Relaxed structures from a DFT study of a Si vacancy near the interface of pseudomorphic Si0.75Ge0.25 on Si(001)

They can include metastable forms and reference structures, such as a clean host or a free molecule. Learned potentials proposed many of the starting structures, and made any amorphous part.

A periodic cell (Ge30Si209, charge -3, net moment 1 μB), relaxed in r2SCAN:
239
Lattice="12.174 0 0 0 12.174 0 0 0 32.9198" pbc="T T T"
Si 7.922 0.585 0.702
Si 11.569 1.841 0.706
Si 3.043 3.018 0.724
Si 6.684 4.272 0.703
Ge 10.347 5.46 0.728
Si 1.834 6.672 0.721
Si 5.476 7.912 0.718
Ge 9.126 9.121 0.726
Ge 0.634 10.296 0.704
Si 4.276 11.551 0.729
Ge 0.02 0.01 2.108
Si 3.667 1.198 2.1
Ge 7.315 2.426 2.103
Si 10.972 3.614 2.126
Si 2.412 4.834 2.077
Si 6.111 6.092 2.072
Si 9.755 7.293 2.138
Si 1.237 8.464 2.126
Si 4.867 9.721 2.107
Si 8.482 10.962 2.109
Si 1.876 0.584 3.491
Si 5.479 1.769 3.488
Si 9.17 3.002 3.506
Si 0.611 4.252 3.48
Ge 4.257 5.471 3.459
Si 7.918 6.686 3.46
Si 11.589 7.87 3.497
Si 3.051 9.111 3.487
Si 6.685 10.325 3.489
Ge 10.318 11.543 3.525
Si 7.312 8.486 4.826
Si 9.726 1.211 4.929
Ge 1.221 2.409 4.893
Ge 4.878 3.598 4.904
Ge 8.539 4.852 4.882
Si 0.014 6.051 4.881
Si 3.622 7.292 4.866
Si 10.988 9.68 4.86
Si 2.48 10.944 4.854
Si 6.098 12.144 4.873
Ge 5.491 7.847 6.238
Ge 9.159 9.041 6.245
Si 4.275 11.573 6.242
Si 7.897 0.591 6.269
Si 11.549 1.794 6.299
Si 3.042 3.015 6.316
Si 6.717 4.216 6.297
Si 10.393 5.435 6.282
Si 1.836 6.646 6.253
Ge 0.64 10.324 6.258
Si 1.232 8.451 7.627
Si 3.669 1.187 7.654
Si 7.311 2.398 7.657
Si 10.972 3.62 7.667
Si 2.445 4.843 7.659
Si 6.089 6.015 7.662
Si 9.752 7.21 7.672
Ge 4.891 9.736 7.65
Ge 8.542 10.917 7.674
Si 0.015 12.163 7.667
Si 1.845 0.584 9.023
Si 5.486 1.812 9.026
Si 9.141 2.995 9.024
Si 0.628 4.229 9.035
Si 4.277 5.397 9.036
Si 7.917 6.614 9.009
Ge 11.601 7.852 9.071
Ge 3.026 9.071 9.064
Si 6.712 10.275 9.075
Si 10.399 11.53 9.054
Si 9.746 1.171 10.39
Si 1.268 2.415 10.385
Si 4.879 3.601 10.438
Si 8.496 4.81 10.377
Si 10.975 9.716 10.447
Si 2.392 10.933 10.404
Ge 6.121 12.144 10.416
Si 0.097 6.012 10.479
Ge 3.681 7.194 10.498
Ge 7.288 8.405 10.478
Si 7.963 0.599 11.806
Ge 11.6 1.765 11.768
Si 3.04 3.008 11.805
Si 6.712 4.238 11.795
Ge 10.332 5.479 11.753
Si 9.146 9.127 11.803
Si 0.636 10.278 11.813
Ge 4.229 11.503 11.806
Si 1.904 6.523 11.948
Si 5.5 7.693 11.961
Si 7.296 2.411 13.134
Si 3.654 1.193 13.161
Ge 10.947 3.632 13.194
Si 9.715 7.315 13.159
Si 1.293 8.445 13.167
Ge 4.891 9.627 13.222
Si 8.53 10.946 13.165
Si 0.032 12.096 13.182
Si 2.647 4.725 13.384
Si 6.018 5.836 13.404
Si 1.859 0.526 14.524
Si 9.06 3.085 14.534
Si 0.659 4.21 14.505
Si 7.906 6.707 14.521
Ge 11.574 7.915 14.526
Si 10.353 11.551 14.523
Ge 5.373 2.125 14.551
Si 3.085 8.925 14.62
Si 6.707 10.416 14.565
Si 4.551 4.653 15.245
Si 6.03 0.127 15.849
Ge 9.702 1.235 15.898
Ge 1.238 2.393 15.925
Si 8.501 4.918 15.921
Ge 0.051 6.039 15.933
Si 3.758 7.016 15.946
Si 7.291 8.548 15.897
Si 10.948 9.762 15.92
Si 2.463 10.858 15.889
Si 3.159 3.291 17.048
Si 6.49 4.421 17.041
Si 4.247 11.629 17.23
Si 7.826 0.658 17.262
Si 11.543 1.842 17.295
Si 10.33 5.481 17.279
Si 1.876 6.726 17.322
Si 5.461 7.956 17.274
Si 9.111 9.157 17.263
Si 0.608 10.372 17.264
Si 3.659 1.385 18.473
Si 7.195 2.579 18.485
Si 12.167 0.024 18.629
Si 10.934 3.672 18.645
Si 2.417 4.874 18.635
Si 6.101 6.133 18.614
Si 9.732 7.329 18.626
Si 1.21 8.556 18.633
Si 4.86 9.806 18.604
Si 8.489 11.002 18.61
Si 1.856 0.702 19.906
Si 5.455 1.891 19.92
Si 9.046 3.09 19.92
Si 0.592 4.289 19.997
Si 4.258 5.518 19.967
Si 7.905 6.732 19.993
Si 11.556 7.945 19.987
Si 3.042 9.183 19.976
Si 6.679 10.386 19.984
Si 10.326 11.596 19.974
Si 6.07 0.063 21.308
Si 9.693 1.266 21.305
Si 1.205 2.462 21.338
Si 4.858 3.69 21.328
Si 8.508 4.897 21.34
Si 3.646 7.342 21.333
Si 7.295 8.559 21.348
Si 10.937 9.774 21.342
Si 2.438 11.034 21.301
Si 12.16 6.118 21.351
Si 7.892 0.642 22.691
Si 11.535 1.856 22.678
Si 3.035 3.076 22.697
Si 6.682 4.286 22.702
Si 10.334 5.501 22.707
Si 1.82 6.732 22.7
Si 5.468 7.944 22.705
Si 9.118 9.162 22.713
Si 0.608 10.401 22.675
Si 4.256 11.612 22.686
Si 12.152 0.033 24.053
Si 3.643 1.25 24.063
Si 7.295 2.461 24.067
Si 10.949 3.674 24.065
Si 2.427 4.899 24.063
Si 6.077 6.113 24.067
Si 9.726 7.328 24.069
Si 1.21 8.566 24.05
Si 4.86 9.778 24.055
Si 8.506 10.992 24.066
Si 1.812 0.635 25.42
Si 5.47 1.845 25.431
Si 9.124 3.06 25.431
Si 0.604 4.282 25.428
Si 4.254 5.498 25.43
Si 7.904 6.713 25.435
Si 11.561 7.94 25.422
Si 3.036 9.16 25.422
Si 6.684 10.371 25.429
Si 10.337 11.589 25.43
Si 6.077 0.017 26.797
Si 9.734 1.236 26.801
Si 1.212 2.455 26.796
Si 4.864 3.669 26.795
Si 8.514 4.882 26.797
Si 12.169 6.109 26.79
Si 3.644 7.327 26.787
Si 7.297 8.54 26.794
Si 10.948 9.758 26.792
Si 2.424 10.981 26.789
Si 7.906 0.617 28.162
Si 11.565 1.84 28.164
Si 3.042 3.055 28.162
Si 6.69 4.266 28.163
Si 10.344 5.486 28.157
Si 1.824 6.71 28.156
Si 5.473 7.921 28.155
Si 9.126 9.142 28.16
Si 0.605 10.36 28.156
Si 4.251 11.578 28.161
Si 0.003 0.009 29.526
Si 3.65 1.228 29.531
Si 7.297 2.437 29.531
Si 10.956 3.662 29.534
Si 2.435 4.881 29.523
Si 6.077 6.091 29.524
Si 9.731 7.307 29.521
Si 1.217 8.532 29.524
Si 4.867 9.744 29.519
Si 8.519 10.965 29.529
Si 1.829 0.607 30.897
Si 5.476 1.824 30.905
Si 9.126 3.038 30.895
Si 0.617 4.263 30.894
Si 4.257 5.478 30.9
Si 7.903 6.694 30.885
Si 11.563 7.906 30.88
Si 3.052 9.124 30.891
Si 6.691 10.348 30.889
Si 10.352 11.571 30.889
Si 8.496 4.861 32.245
Si 7.278 8.511 32.248
Si 10.956 9.731 32.227
Si 2.476 10.956 32.249
Si 9.745 1.214 32.267
Si 1.222 2.433 32.262
Si 4.859 3.648 32.271
Si 0.02 6.092 32.253
Si 3.651 7.3 32.273
Si 6.09 12.165 32.267

A periodic cell (Ge30Si209, charge -2), relaxed in r2SCAN:
239
Lattice="12.174 0 0 0 12.174 0 0 0 32.9198" pbc="T T T"
Si 7.908 0.595 0.699
Si 11.556 1.846 0.707
Si 3.03 3.028 0.725
Si 6.674 4.282 0.7
Ge 10.335 5.465 0.729
Si 1.82 6.677 0.721
Si 5.463 7.921 0.715
Ge 9.116 9.13 0.723
Ge 0.622 10.303 0.704
Si 4.261 11.562 0.727
Ge 12.171 0.015 2.107
Si 3.643 1.208 2.1
Ge 7.295 2.436 2.1
Si 10.95 3.619 2.128
Si 2.389 4.842 2.082
Si 6.09 6.101 2.07
Si 9.735 7.3 2.134
Si 1.213 8.469 2.124
Si 4.843 9.73 2.1
Si 8.459 10.97 2.101
Si 1.844 0.602 3.493
Si 5.453 1.789 3.484
Si 9.141 3.012 3.507
Si 0.58 4.264 3.487
Ge 4.232 5.487 3.459
Si 7.894 6.7 3.456
Si 11.56 7.881 3.499
Si 3.024 9.122 3.481
Si 6.656 10.341 3.478
Ge 10.289 11.552 3.519
Si 7.27 8.502 4.815
Si 2.443 10.956 4.843
Si 9.689 1.216 4.929
Ge 1.175 2.422 4.904
Ge 4.843 3.615 4.903
Ge 8.505 4.866 4.878
Si 12.147 6.064 4.89
Si 3.59 7.307 4.866
Si 10.941 9.69 4.859
Si 6.069 12.163 4.862
Ge 5.457 7.866 6.235
Ge 9.101 9.057 6.243
Ge 0.593 10.35 6.241
Si 4.24 11.595 6.219
Si 7.86 0.6 6.271
Si 11.492 1.815 6.314
Si 3 3.038 6.313
Si 6.681 4.239 6.292
Si 10.344 5.454 6.293
Si 1.797 6.669 6.252
Si 3.63 1.202 7.634
Si 7.281 2.418 7.643
Si 1.176 8.485 7.611
Ge 4.856 9.77 7.629
Si 12.139 0.002 7.667
Si 10.898 3.641 7.692
Si 2.399 4.867 7.66
Si 6.046 6.034 7.664
Si 9.665 7.227 7.677
Ge 8.482 10.922 7.687
Si 1.803 0.615 9.004
Si 5.454 1.83 8.987
Si 0.568 4.259 9.031
Si 4.231 5.424 9.033
Ge 11.517 7.9 9.027
Ge 2.979 9.13 9.019
Si 9.054 3.042 9.072
Si 7.846 6.614 9.057
Si 6.654 10.267 9.101
Si 10.343 11.546 9.057
Ge 6.098 0.008 10.391
Si 9.712 1.2 10.386
Si 1.237 2.443 10.372
Si 4.877 3.61 10.402
Si 12.131 6.063 10.421
Ge 3.625 7.269 10.439
Si 2.351 10.974 10.392
Si 8.332 4.815 10.489
Ge 7.171 8.38 10.544
Si 10.897 9.726 10.453
Si 3.034 3.076 11.748
Si 7.941 0.614 11.799
Ge 11.578 1.801 11.755
Ge 10.238 5.497 11.766
Si 1.77 6.642 11.791
Si 9.068 9.101 11.825
Si 0.576 10.319 11.786
Ge 4.202 11.582 11.775
Si 6.486 4.351 11.961
Si 5.345 7.641 12.058
Si 3.639 1.271 13.141
Si 7.342 2.472 13.095
Si 2.752 4.973 13.122
Si 1.201 8.496 13.137
Ge 11.046 3.698 13.187
Si 9.508 7.262 13.211
Ge 4.84 9.696 13.174
Si 8.509 10.954 13.163
Si 0.014 12.138 13.163
Si 5.159 5.794 13.863
Si 0.841 4.335 14.446
Si 1.851 0.596 14.501
Ge 5.523 1.855 14.526
Si 9.134 3.106 14.517
Ge 11.47 7.911 14.494
Si 10.353 11.556 14.51
Si 7.598 6.603 14.553
Si 3.003 9.101 14.573
Si 6.709 10.336 14.552
Si 5.019 3.901 15.676
Si 3.866 7.218 15.689
Ge 9.753 1.248 15.884
Ge 1.304 2.478 15.87
Si 8.551 4.92 15.9
Ge 0.102 6.084 15.889
Si 7.334 8.512 15.91
Si 10.962 9.771 15.908
Si 2.445 10.963 15.884
Si 6.109 12.159 15.902
Si 3.221 3.169 17.136
Si 6.738 4.274 17.244
Si 10.396 5.48 17.249
Si 2.024 6.724 17.16
Si 5.486 7.957 17.24
Si 4.278 11.579 17.25
Si 7.913 0.611 17.279
Si 11.617 1.864 17.264
Si 9.153 9.146 17.262
Si 0.633 10.372 17.251
Si 3.719 1.298 18.544
Si 0.038 0.028 18.614
Si 7.332 2.457 18.621
Si 10.994 3.672 18.627
Si 2.512 4.902 18.572
Si 6.126 6.118 18.591
Si 9.791 7.315 18.607
Si 1.305 8.52 18.557
Si 4.895 9.763 18.625
Si 8.551 10.968 18.631
Si 1.889 0.663 19.932
Si 0.674 4.288 19.946
Si 11.638 7.923 19.938
Si 5.512 1.844 19.977
Si 9.164 3.055 19.98
Si 4.311 5.503 19.968
Si 7.95 6.713 19.963
Si 3.075 9.157 19.978
Si 6.722 10.366 19.987
Si 10.385 11.588 19.979
Si 6.117 0.019 21.345
Si 9.771 1.233 21.347
Si 1.26 2.462 21.322
Si 4.903 3.674 21.337
Si 8.553 4.887 21.334
Si 0.048 6.103 21.321
Si 3.686 7.323 21.335
Si 7.34 8.533 21.337
Si 11.007 9.746 21.316
Si 2.472 10.999 21.317
Si 7.943 0.623 22.707
Si 11.605 1.847 22.694
Si 3.076 3.062 22.7
Si 6.728 4.274 22.702
Si 10.388 5.494 22.687
Si 1.861 6.713 22.699
Si 5.511 7.926 22.701
Si 9.174 9.142 22.689
Si 0.646 10.377 22.686
Si 4.289 11.583 22.702
Si 0.026 0.017 24.062
Si 3.675 1.233 24.066
Si 7.33 2.447 24.07
Si 10.985 3.668 24.06
Si 2.459 4.884 24.066
Si 6.112 6.098 24.067
Si 9.771 7.315 24.057
Si 1.246 8.544 24.055
Si 4.894 9.751 24.063
Si 8.552 10.964 24.061
Si 1.848 0.622 25.43
Si 5.5 1.836 25.431
Si 9.157 3.055 25.428
Si 0.632 4.275 25.43
Si 4.284 5.487 25.43
Si 7.942 6.704 25.425
Si 11.592 7.929 25.424
Si 3.067 9.143 25.428
Si 6.721 10.356 25.426
Si 10.372 11.579 25.429
Si 6.102 0.005 26.793
Si 9.756 1.227 26.797
Si 1.232 2.446 26.797
Si 4.885 3.658 26.795
Si 8.538 4.875 26.795
Si 0.016 6.099 26.794
Si 3.667 7.313 26.792
Si 7.324 8.527 26.791
Si 10.974 9.749 26.794
Si 2.451 10.966 26.794
Si 7.923 0.615 28.16
Si 11.58 1.835 28.164
Si 3.058 3.05 28.162
Si 6.707 4.264 28.16
Si 10.36 5.483 28.159
Si 1.841 6.704 28.159
Si 5.493 7.915 28.153
Si 9.145 9.139 28.16
Si 0.624 10.354 28.159
Si 4.274 11.571 28.161
Si 0.011 0.004 29.525
Si 3.658 1.222 29.529
Si 7.304 2.434 29.529
Si 10.962 3.657 29.533
Si 2.442 4.875 29.525
Si 6.085 6.086 29.523
Si 9.74 7.305 29.521
Si 1.226 8.527 29.526
Si 4.879 9.737 29.518
Si 8.527 10.962 29.527
Si 1.831 0.609 30.896
Si 5.477 1.828 30.903
Si 9.128 3.04 30.893
Si 0.619 4.263 30.893
Si 4.259 5.48 30.899
Si 7.907 6.697 30.884
Si 11.567 7.907 30.88
Si 3.057 9.125 30.89
Si 6.695 10.35 30.889
Si 10.355 11.573 30.887
Si 8.491 4.864 32.244
Si 7.272 8.513 32.247
Si 10.95 9.733 32.227
Si 2.468 10.957 32.248
Si 9.738 1.216 32.265
Si 1.214 2.433 32.263
Si 4.851 3.651 32.271
Si 0.012 6.091 32.254
Si 3.644 7.3 32.273
Si 6.081 12.169 32.265

A periodic cell (Ge30Si209, charge -2), relaxed in r2SCAN:
239
Lattice="12.174 0 0 0 12.174 0 0 0 32.9198" pbc="T T T"
Si 7.921 0.586 0.703
Si 11.569 1.84 0.707
Si 3.044 3.018 0.724
Si 6.686 4.272 0.703
Ge 10.348 5.46 0.728
Si 1.835 6.672 0.72
Si 5.476 7.912 0.717
Ge 9.127 9.122 0.726
Ge 0.634 10.297 0.704
Si 4.277 11.551 0.728
Ge 0.02 0.01 2.108
Si 3.667 1.198 2.1
Ge 7.315 2.426 2.104
Si 10.972 3.614 2.126
Si 2.412 4.835 2.077
Si 6.111 6.092 2.072
Si 9.756 7.293 2.137
Si 1.237 8.465 2.124
Si 4.868 9.721 2.106
Si 8.482 10.962 2.108
Si 1.875 0.584 3.492
Si 5.478 1.769 3.489
Si 9.169 3.002 3.505
Si 0.611 4.251 3.48
Ge 4.258 5.471 3.46
Si 7.919 6.686 3.46
Si 11.59 7.871 3.496
Si 3.051 9.111 3.486
Si 6.684 10.325 3.488
Ge 10.318 11.543 3.524
Si 7.311 8.486 4.826
Si 9.725 1.211 4.929
Ge 1.22 2.409 4.893
Ge 4.877 3.598 4.904
Ge 8.539 4.853 4.883
Si 0.014 6.051 4.881
Si 3.623 7.292 4.865
Si 10.987 9.68 4.86
Si 2.479 10.943 4.854
Si 6.098 12.144 4.873
Ge 5.491 7.848 6.237
Ge 9.158 9.041 6.245
Si 4.274 11.572 6.242
Si 7.896 0.591 6.27
Si 11.548 1.794 6.298
Si 3.041 3.015 6.315
Si 6.716 4.216 6.295
Si 10.393 5.435 6.281
Si 1.836 6.646 6.253
Ge 0.639 10.323 6.258
Si 1.23 8.451 7.627
Ge 4.889 9.736 7.65
Si 3.668 1.187 7.654
Si 7.31 2.398 7.657
Si 10.971 3.62 7.667
Si 2.444 4.843 7.659
Si 6.089 6.015 7.661
Si 9.752 7.211 7.671
Ge 8.541 10.917 7.674
Si 0.015 12.163 7.666
Si 1.844 0.585 9.023
Si 5.484 1.811 9.027
Si 9.14 2.994 9.024
Si 0.627 4.228 9.036
Si 4.276 5.397 9.036
Si 7.917 6.614 9.008
Ge 11.599 7.851 9.07
Ge 3.025 9.07 9.063
Si 6.711 10.275 9.075
Si 10.399 11.529 9.054
Si 9.745 1.17 10.389
Si 1.268 2.415 10.386
Si 4.878 3.601 10.437
Si 8.496 4.81 10.377
Si 10.974 9.716 10.447
Si 2.391 10.933 10.403
Ge 6.12 12.143 10.417
Si 0.096 6.013 10.479
Ge 3.68 7.194 10.496
Ge 7.288 8.405 10.477
Si 7.962 0.598 11.805
Ge 11.599 1.764 11.768
Si 3.04 3.008 11.805
Si 6.711 4.237 11.794
Ge 10.331 5.479 11.753
Si 9.146 9.126 11.803
Si 0.635 10.278 11.813
Ge 4.227 11.502 11.805
Si 1.903 6.524 11.947
Si 5.5 7.693 11.959
Si 7.296 2.411 13.132
Si 3.654 1.193 13.161
Ge 10.948 3.632 13.194
Si 9.715 7.315 13.159
Si 1.291 8.446 13.167
Ge 4.891 9.626 13.222
Si 8.529 10.946 13.165
Si 0.031 12.096 13.182
Si 2.648 4.727 13.383
Si 6.018 5.836 13.402
Si 1.858 0.526 14.524
Ge 5.373 2.126 14.55
Si 9.06 3.084 14.533
Si 0.661 4.21 14.506
Si 7.905 6.707 14.521
Ge 11.573 7.915 14.527
Si 10.352 11.551 14.523
Si 3.084 8.925 14.619
Si 6.705 10.416 14.565
Si 4.552 4.659 15.243
Si 6.029 0.127 15.848
Ge 9.701 1.235 15.898
Ge 1.238 2.393 15.926
Si 8.502 4.918 15.92
Ge 0.051 6.038 15.933
Si 3.756 7.017 15.948
Si 7.291 8.548 15.897
Si 10.948 9.762 15.92
Si 2.463 10.858 15.889
Si 3.158 3.291 17.05
Si 6.489 4.422 17.041
Si 4.247 11.63 17.23
Si 7.825 0.658 17.262
Si 11.543 1.841 17.295
Si 10.329 5.481 17.279
Si 1.875 6.725 17.323
Si 5.462 7.957 17.274
Si 9.111 9.157 17.263
Si 0.608 10.371 17.264
Si 3.658 1.385 18.474
Si 7.193 2.58 18.484
Si 12.167 0.024 18.629
Si 10.934 3.672 18.645
Si 2.417 4.874 18.637
Si 6.1 6.134 18.615
Si 9.732 7.328 18.626
Si 1.21 8.557 18.634
Si 4.86 9.806 18.605
Si 8.488 11.002 18.61
Si 1.856 0.701 19.907
Si 5.454 1.89 19.921
Si 9.045 3.089 19.919
Si 0.591 4.288 19.998
Si 4.257 5.518 19.968
Si 7.905 6.732 19.993
Si 11.555 7.944 19.987
Si 3.042 9.183 19.976
Si 6.679 10.386 19.985
Si 10.325 11.596 19.974
Si 6.07 0.063 21.308
Si 9.693 1.266 21.304
Si 1.206 2.461 21.338
Si 4.858 3.69 21.329
Si 8.508 4.897 21.34
Si 3.646 7.342 21.333
Si 7.295 8.559 21.348
Si 10.937 9.774 21.342
Si 2.438 11.034 21.302
Si 12.161 6.117 21.352
Si 7.893 0.642 22.691
Si 11.536 1.855 22.678
Si 3.035 3.076 22.697
Si 6.683 4.286 22.702
Si 10.334 5.501 22.707
Si 1.821 6.731 22.701
Si 5.468 7.943 22.705
Si 9.119 9.162 22.714
Si 0.607 10.4 22.675
Si 4.256 11.612 22.686
Si 12.152 0.033 24.054
Si 3.643 1.25 24.064
Si 7.296 2.461 24.067
Si 10.95 3.674 24.065
Si 2.428 4.899 24.064
Si 6.078 6.112 24.067
Si 9.727 7.327 24.069
Si 1.211 8.566 24.05
Si 4.86 9.777 24.055
Si 8.507 10.992 24.066
Si 1.812 0.635 25.42
Si 5.471 1.845 25.431
Si 9.125 3.059 25.431
Si 0.604 4.281 25.428
Si 4.255 5.498 25.43
Si 7.905 6.713 25.434
Si 11.562 7.939 25.422
Si 3.037 9.16 25.421
Si 6.685 10.371 25.429
Si 10.338 11.589 25.43
Si 6.078 0.018 26.798
Si 9.735 1.236 26.802
Si 1.213 2.455 26.796
Si 4.865 3.669 26.796
Si 8.516 4.882 26.797
Si 12.17 6.109 26.791
Si 3.645 7.327 26.787
Si 7.298 8.54 26.794
Si 10.949 9.758 26.793
Si 2.425 10.981 26.789
Si 7.907 0.617 28.163
Si 11.566 1.84 28.165
Si 3.043 3.054 28.162
Si 6.691 4.266 28.163
Si 10.345 5.486 28.158
Si 1.825 6.709 28.156
Si 5.474 7.921 28.154
Si 9.126 9.142 28.16
Si 0.606 10.359 28.156
Si 4.252 11.578 28.161
Si 0.004 0.008 29.526
Si 3.651 1.228 29.532
Si 7.298 2.438 29.532
Si 10.957 3.662 29.534
Si 2.436 4.881 29.524
Si 6.077 6.092 29.523
Si 9.732 7.308 29.521
Si 1.218 8.532 29.524
Si 4.868 9.743 29.518
Si 8.519 10.966 29.529
Si 1.829 0.607 30.897
Si 5.476 1.825 30.905
Si 9.127 3.038 30.895
Si 0.618 4.264 30.894
Si 4.258 5.478 30.899
Si 7.904 6.695 30.885
Si 11.564 7.907 30.879
Si 3.053 9.125 30.89
Si 6.691 10.348 30.889
Si 10.353 11.571 30.888
Si 8.498 4.862 32.246
Si 7.278 8.511 32.249
Si 10.956 9.731 32.229
Si 2.476 10.956 32.249
Si 9.745 1.213 32.268
Si 1.222 2.433 32.263
Si 4.859 3.649 32.271
Si 0.02 6.093 32.254
Si 3.652 7.3 32.272
Si 6.09 12.166 32.267

A periodic cell (Ge30Si209, charge -1, net moment 1 μB), relaxed in r2SCAN:
239
Lattice="12.174 0 0 0 12.174 0 0 0 32.9198" pbc="T T T"
Si 7.919 0.589 0.696
Si 11.568 1.844 0.701
Si 3.042 3.022 0.719
Si 6.684 4.276 0.699
Ge 10.346 5.463 0.724
Si 1.832 6.675 0.716
Si 5.473 7.915 0.713
Ge 9.124 9.124 0.72
Ge 0.632 10.299 0.698
Si 4.273 11.555 0.721
Ge 0.017 0.014 2.099
Si 3.665 1.202 2.091
Ge 7.313 2.43 2.095
Si 10.97 3.618 2.12
Si 2.41 4.838 2.072
Si 6.108 6.096 2.066
Si 9.752 7.296 2.129
Si 1.233 8.468 2.118
Si 4.861 9.726 2.096
Si 8.478 10.965 2.099
Si 1.871 0.59 3.48
Si 5.476 1.777 3.478
Si 9.166 3.007 3.496
Si 0.608 4.257 3.474
Ge 4.253 5.478 3.453
Si 7.914 6.692 3.451
Si 11.584 7.877 3.487
Si 3.045 9.117 3.477
Si 6.677 10.334 3.474
Ge 10.314 11.549 3.51
Si 7.299 8.497 4.808
Si 10.979 9.689 4.846
Si 2.472 10.952 4.841
Si 9.722 1.215 4.916
Ge 1.216 2.413 4.881
Ge 4.874 3.605 4.893
Ge 8.534 4.857 4.87
Si 0.009 6.059 4.871
Si 3.617 7.3 4.856
Si 6.095 12.153 4.859
Si 1.829 6.66 6.242
Ge 5.485 7.858 6.224
Ge 9.141 9.059 6.221
Ge 0.629 10.337 6.242
Si 4.269 11.585 6.222
Si 7.893 0.599 6.256
Si 11.544 1.797 6.284
Si 3.036 3.022 6.301
Si 6.712 4.224 6.283
Si 10.386 5.444 6.267
Si 3.662 1.194 7.638
Si 7.309 2.405 7.642
Si 10.964 3.623 7.646
Si 2.437 4.853 7.639
Si 6.085 6.025 7.645
Si 9.729 7.229 7.636
Si 1.223 8.471 7.611
Ge 4.888 9.755 7.628
Ge 8.535 10.929 7.663
Si 0.004 12.17 7.659
Si 1.839 0.592 9.006
Si 5.483 1.812 9.004
Si 9.138 3.001 9.01
Si 0.617 4.239 9.011
Si 4.268 5.411 9.011
Si 7.911 6.625 8.992
Ge 11.564 7.888 9.023
Ge 3.022 9.105 9.038
Si 6.704 10.287 9.061
Si 10.387 11.543 9.053
Si 9.738 1.187 10.391
Si 1.255 2.423 10.362
Si 4.886 3.609 10.399
Si 8.497 4.818 10.356
Si 0.035 6.043 10.403
Si 10.962 9.727 10.442
Si 2.389 10.955 10.403
Ge 6.117 12.154 10.408
Ge 3.678 7.227 10.451
Ge 7.279 8.415 10.46
Ge 10.322 5.492 11.743
Si 7.952 0.607 11.808
Ge 11.603 1.778 11.765
Si 3.05 3.014 11.76
Si 6.708 4.25 11.763
Si 1.827 6.612 11.82
Si 9.13 9.131 11.798
Si 0.627 10.297 11.806
Ge 4.23 11.523 11.81
Si 5.486 7.699 11.937
Si 7.313 2.444 13.125
Si 3.645 1.227 13.167
Ge 10.972 3.653 13.185
Si 2.51 4.812 13.161
Si 9.68 7.312 13.155
Si 1.27 8.463 13.157
Ge 4.882 9.625 13.218
Si 8.524 10.952 13.166
Si 0.029 12.11 13.179
Si 5.953 5.813 13.36
Si 1.866 0.515 14.526
Si 9.083 3.094 14.535
Si 0.692 4.241 14.516
Si 7.849 6.694 14.509
Ge 11.552 7.916 14.517
Si 10.353 11.553 14.521
Ge 5.404 2.105 14.554
Si 3.088 8.874 14.614
Si 6.7 10.413 14.561
Si 4.742 4.418 15.588
Si 6.041 0.115 15.875
Ge 9.722 1.241 15.898
Ge 1.274 2.402 15.913
Si 8.517 4.928 15.909
Ge 0.05 6.057 15.939
Si 7.279 8.541 15.897
Si 10.945 9.762 15.919
Si 2.471 10.83 15.887
Si 3.752 6.946 15.972
Si 3.159 3.246 17.14
Si 6.6 4.398 17.167
Si 4.249 11.603 17.24
Si 7.852 0.644 17.27
Si 11.569 1.851 17.293
Si 10.336 5.484 17.287
Si 1.868 6.725 17.343
Si 5.458 7.935 17.278
Si 9.109 9.147 17.261
Si 0.611 10.364 17.264
Si 3.67 1.335 18.523
Si 7.23 2.526 18.547
Si 0.003 0.022 18.627
Si 10.943 3.67 18.647
Si 9.738 7.33 18.633
Si 1.211 8.56 18.649
Si 4.862 9.785 18.618
Si 8.497 10.986 18.618
Si 2.418 4.881 18.667
Si 6.106 6.147 18.657
Si 1.85 0.684 19.933
Si 5.463 1.868 19.958
Si 9.075 3.082 19.951
Si 0.591 4.279 20.015
Si 4.261 5.513 19.997
Si 7.924 6.731 20.016
Si 11.559 7.942 19.999
Si 3.045 9.176 19.992
Si 6.685 10.375 19.991
Si 10.335 11.59 19.976
Si 6.079 0.042 21.332
Si 9.707 1.251 21.322
Si 4.864 3.68 21.349
Si 2.441 11.022 21.322
Si 1.209 2.453 21.355
Si 8.518 4.892 21.358
Si 12.165 6.115 21.361
Si 3.649 7.34 21.353
Si 7.301 8.557 21.363
Si 10.942 9.772 21.352
Si 7.902 0.633 22.705
Si 11.542 1.846 22.696
Si 3.038 3.069 22.712
Si 6.689 4.28 22.716
Si 10.343 5.497 22.721
Si 1.823 6.726 22.714
Si 5.473 7.939 22.718
Si 9.125 9.16 22.724
Si 0.61 10.392 22.69
Si 4.259 11.602 22.703
Si 12.158 0.025 24.068
Si 3.647 1.244 24.076
Si 7.301 2.454 24.077
Si 10.954 3.668 24.076
Si 2.43 4.894 24.075
Si 6.082 6.108 24.077
Si 9.732 7.325 24.078
Si 1.213 8.559 24.063
Si 4.864 9.77 24.07
Si 8.512 10.986 24.079
Si 1.816 0.63 25.431
Si 5.475 1.841 25.439
Si 9.128 3.055 25.44
Si 0.607 4.276 25.438
Si 4.257 5.494 25.438
Si 7.91 6.709 25.441
Si 11.564 7.935 25.432
Si 3.039 9.154 25.432
Si 6.688 10.367 25.439
Si 10.342 11.584 25.441
Si 6.08 0.014 26.805
Si 9.737 1.232 26.809
Si 1.216 2.451 26.803
Si 4.867 3.665 26.801
Si 8.518 4.879 26.803
Si 12.171 6.104 26.798
Si 3.647 7.322 26.794
Si 7.301 8.536 26.8
Si 10.951 9.754 26.802
Si 2.428 10.976 26.797
Si 7.908 0.615 28.167
Si 11.567 1.837 28.17
Si 3.046 3.052 28.166
Si 6.692 4.264 28.167
Si 10.346 5.484 28.163
Si 1.826 6.706 28.161
Si 5.476 7.918 28.158
Si 9.128 9.139 28.165
Si 0.608 10.357 28.162
Si 4.254 11.575 28.166
Si 0.004 0.006 29.528
Si 3.652 1.226 29.534
Si 7.299 2.437 29.533
Si 10.957 3.66 29.536
Si 2.436 4.879 29.525
Si 6.078 6.09 29.525
Si 9.733 7.306 29.524
Si 1.219 8.53 29.526
Si 4.869 9.741 29.52
Si 8.52 10.964 29.531
Si 1.829 0.608 30.896
Si 5.476 1.825 30.904
Si 9.127 3.039 30.894
Si 0.618 4.264 30.893
Si 4.258 5.478 30.899
Si 7.904 6.694 30.885
Si 11.564 7.906 30.88
Si 3.053 9.124 30.89
Si 6.691 10.347 30.889
Si 10.353 11.571 30.888
Si 8.496 4.862 32.244
Si 7.277 8.511 32.246
Si 10.955 9.731 32.226
Si 2.474 10.956 32.245
Si 9.745 1.215 32.264
Si 1.222 2.434 32.26
Si 4.859 3.65 32.269
Si 0.019 6.093 32.252
Si 3.65 7.301 32.27
Si 6.089 12.167 32.263
